Relaxed crystal structures

Cu2SiO5 (P4/nmm), relaxed in r2SCAN:
{"group": "P4/nmm", "origin": 2, "cell": {"a": 6.214, "c": 4.541}, "sites": [["Cu", "4d", 0, 0, 0], ["Si", "2c", 0.25, 0.25, 0.3516], ["O", "2c", 0.25, 0.25, 0.6996], ["O", "8i", 0.25, 0.5166, 0.2148]]}

Cu2SiO5 (P21), relaxed in r2SCAN:
{"group": "P2_1", "cell": {"a": 6.257, "b": 4.733, "c": 6.263, "beta": 94.33}, "sites": [["Cu", "2a", 0.8471, 0.2203, 0.0879], ["Cu", "2a", 0.642, 0.759, 0.8887], ["Si", "2a", 0.8538, 0.5717, 0.4847], ["O", "2a", 0.9046, 0.9391, 0.8978], ["O", "2a", 0.5988, 0.0267, 0.0924], ["O", "2a", 0.7267, 0.4716, 0.2609], ["O", "2a", 0.7133, 0.5131, 0.6868], ["O", "2a", 0.9208, 0.9014, 0.4642]]}

Cu2SiO5 (P-1), relaxed in r2SCAN:
{"group": "P-1", "cell": {"a": 5.273, "b": 8.547, "c": 18.716, "alpha": 84.08, "beta": 86.53, "gamma": 89.98}, "sites": [["Cu", "2i", 0.0094, 0.1381, 0.4492], ["Cu", "2i", 0.0154, 0.6367, 0.4484], ["Cu", "2i", 0.034, 0.4067, 0.3472], ["Cu", "2i", 0.041, 0.9089, 0.3476], ["Cu", "2i", 0.4591, 0.34, 0.6524], ["Cu", "2i", 0.4659, 0.8378, 0.6528], ["Cu", "2i", 0.4846, 0.1135, 0.5516], ["Cu", "2i", 0.4907, 0.6151, 0.5508], ["Si", "2i", 0.1715, 0.2501, 0.787], ["Si", "2i", 0.2144, 0.6196, 0.7879], ["Si", "2i", 0.2857, 0.2498, 0.2121], ["Si", "2i", 0.3285, 0.8799, 0.2128], ["O", "2i", 0.0572, 0.3419, 0.1728], ["O", "2i", 0.1056, 0.7937, 0.1745], ["O", "2i", 0.1055, 0.8716, 0.9504], ["O", "2i", 0.1784, 0.2205, 0.7022], ["O", "2i", 0.1922, 0.5844, 0.0389], ["O", "2i", 0.2154, 0.6949, 0.7041], ["O", "2i", 0.2249, 0.9765, 0.6035], ["O", "2i", 0.2257, 0.4803, 0.6001], ["O", "2i", 0.2461, 0.2511, 0.5007], ["O", "2i", 0.2455, 0.4315, 0.7919], ["O", "2i", 0.2539, 0.7513, 0.4992], ["O", "2i", 0.2547, 0.0636, 0.208], ["O", "2i", 0.2744, 0.0255, 0.3999], ["O", "2i", 0.275, 0.5232, 0.3964], ["O", "2i", 0.2849, 0.287, 0.296], ["O", "2i", 0.3161, 0.9117, 0.9629], ["O", "2i", 0.3215, 0.8119, 0.2977], ["O", "2i", 0.3941, 0.1463, 0.8253], ["O", "2i", 0.403, 0.6258, 0.0505], ["O", "2i", 0.443, 0.6935, 0.8274]]}

Cu2SiO5 (P-1), relaxed in r2SCAN:
{"group": "P-1", "cell": {"a": 8.474, "b": 19.153, "c": 5.195, "alpha": 81.59, "beta": 90.01, "gamma": 98.37}, "sites": [["Cu", "1a", 0, 0, 0], ["Cu", "1d", 0.5, 0, 0], ["Cu", "2i", 0.2497, 0.0003, 0.499], ["Cu", "2i", 0.2621, 0.0991, 0.9388], ["Cu", "2i", 0.7608, 0.0988, 0.9421], ["Cu", "2i", 0.0242, 0.2006, 0.877], ["Cu", "2i", 0.5263, 0.2013, 0.8782], ["Cu", "2i", 0.2744, 0.194, 0.3795], ["Cu", "2i", 0.773, 0.195, 0.3839], ["Si", "2i", 0.26, 0.3307, 0.0523], ["Si", "2i", 0.129, 0.331, 0.5508], ["Si", "2i", 0.6296, 0.3317, 0.0892], ["Si", "2i", 0.7599, 0.3318, 0.5879], ["O", "2i", 0.1414, 0.0465, 0.2099], ["O", "2i", 0.136, 0.0464, 0.7313], ["O", "2i", 0.6412, 0.0457, 0.213], ["O", "2i", 0.637, 0.0459, 0.7334], ["O", "2i", 0.3898, 0.1501, 0.1478], ["O", "2i", 0.3823, 0.1525, 0.669], ["O", "2i", 0.8858, 0.1524, 0.148], ["O", "2i", 0.8808, 0.1505, 0.6711], ["O", "2i", 0.1818, 0.2467, 0.084], ["O", "2i", 0.1489, 0.2466, 0.5803], ["O", "2i", 0.6619, 0.2489, 0.1095], ["O", "2i", 0.6722, 0.2493, 0.606], ["O", "2i", 0.4434, 0.335, 0.1395], ["O", "2i", 0.9484, 0.3356, 0.6384], ["O", "2i", 0.2439, 0.3687, 0.7572], ["O", "2i", 0.1708, 0.3694, 0.2567], ["O", "2i", 0.7359, 0.3715, 0.2967], ["O", "2i", 0.6795, 0.371, 0.7973], ["O", "2i", 0.5053, 0.5121, 0.6009], ["O", "2i", 0.0029, 0.5121, 0.1008]]}

Cu2SiO5 (P-1), relaxed in r2SCAN:
{"group": "P-1", "cell": {"a": 5.276, "b": 8.505, "c": 18.156, "alpha": 96.64, "beta": 87.97, "gamma": 90.02}, "sites": [["Cu", "2i", 0.0072, 0.3604, 0.4474], ["Cu", "2i", 0.0083, 0.8602, 0.4473], ["Cu", "2i", 0.0225, 0.5848, 0.3416], ["Cu", "2i", 0.0261, 0.0861, 0.3417], ["Cu", "2i", 0.5258, 0.8358, 0.3417], ["Cu", "2i", 0.5227, 0.3369, 0.3417], ["Cu", "2i", 0.5085, 0.1138, 0.4473], ["Cu", "2i", 0.507, 0.6136, 0.4474], ["Si", "2i", 0.7981, 0.8626, 0.2028], ["Si", "2i", 0.7618, 0.4913, 0.2025], ["Si", "2i", 0.2619, 0.3622, 0.2026], ["Si", "2i", 0.2981, 0.991, 0.2026], ["O", "2i", 0.0324, 0.4387, 0.1621], ["O", "2i", 0.5319, 0.3953, 0.1618], ["O", "2i", 0.0716, 0.8865, 0.1627], ["O", "2i", 0.5722, 0.9476, 0.163], ["O", "2i", 0.7227, 0.6781, 0.1989], ["O", "2i", 0.223, 0.1736, 0.1987], ["O", "2i", 0.7993, 0.9344, 0.29], ["O", "2i", 0.7711, 0.4549, 0.2888], ["O", "2i", 0.2714, 0.4407, 0.2889], ["O", "2i", 0.2991, 0.9619, 0.2898], ["O", "2i", 0.7659, 0.2227, 0.3932], ["O", "2i", 0.7657, 0.7221, 0.3953], ["O", "2i", 0.266, 0.2262, 0.3954], ["O", "2i", 0.2656, 0.7246, 0.3932], ["O", "2i", 0.25, 0.5014, 0.5], ["O", "2i", 0.25, 0.0007, 0.5], ["O", "2i", 0.9144, 0.1529, 0.0441], ["O", "2i", 0.7426, 0.0786, 0.0153], ["O", "2i", 0.2452, 0.581, 0.0175], ["O", "2i", 0.4209, 0.6545, 0.0444]]}

Cu2SiO4 (P2/c), relaxed in r2SCAN:
{"group": "P2/c", "cell": {"a": 6.623, "b": 4.202, "c": 5.259, "beta": 99.43}, "sites": [["Cu", "4g", 0.3546, 0.253, 0.4967], ["Si", "2e", 0, 0.7709, 0.25], ["O", "2a", 0, 0, 0], ["O", "2f", 0.5, 0.0474, 0.25], ["O", "4g", 0.2103, 0.4297, 0.7612]]}

Cu2SiO5 (P2/c), relaxed in r2SCAN:
{"group": "P2/c", "cell": {"a": 7.85, "b": 4.104, "c": 5.356, "beta": 98.96}, "sites": [["Cu", "4g", 0.3026, 0.263, 0.4979], ["Si", "2e", 0, 0.774, 0.25], ["O", "2a", 0, 0, 0], ["O", "4g", 0.408, 0.0851, 0.2225], ["O", "4g", 0.1795, 0.424, 0.7642]]}

Cu2SiO5 (P-1), relaxed in r2SCAN:
{"group": "P-1", "cell": {"a": 5.207, "b": 7.411, "c": 10.727, "alpha": 106.07, "beta": 90.47, "gamma": 111.13}, "sites": [["Cu", "2i", 0.0077, 0.336, 0.1616], ["Cu", "2i", 0.0653, 0.7567, 0.5835], ["Cu", "2i", 0.377, 0.1445, 0.0609], ["Cu", "2i", 0.4696, 0.5922, 0.6327], ["Si", "2i", 0.1467, 0.3381, 0.8742], ["Si", "2i", 0.4813, 0.8895, 0.2298], ["O", "2i", 0.0679, 0.0937, 0.5107], ["O", "2i", 0.1418, 0.2591, 0.0034], ["O", "2i", 0.1366, 0.6086, 0.6856], ["O", "2i", 0.1473, 0.7769, 0.218], ["O", "2i", 0.2252, 0.5804, 0.9169], ["O", "2i", 0.2615, 0.2466, 0.2248], ["O", "2i", 0.2676, 0.4576, 0.4678], ["O", "2i", 0.3852, 0.2844, 0.7933], ["O", "2i", 0.4126, 0.9475, 0.6285], ["O", "2i", 0.431, 0.0054, 0.8877]]}
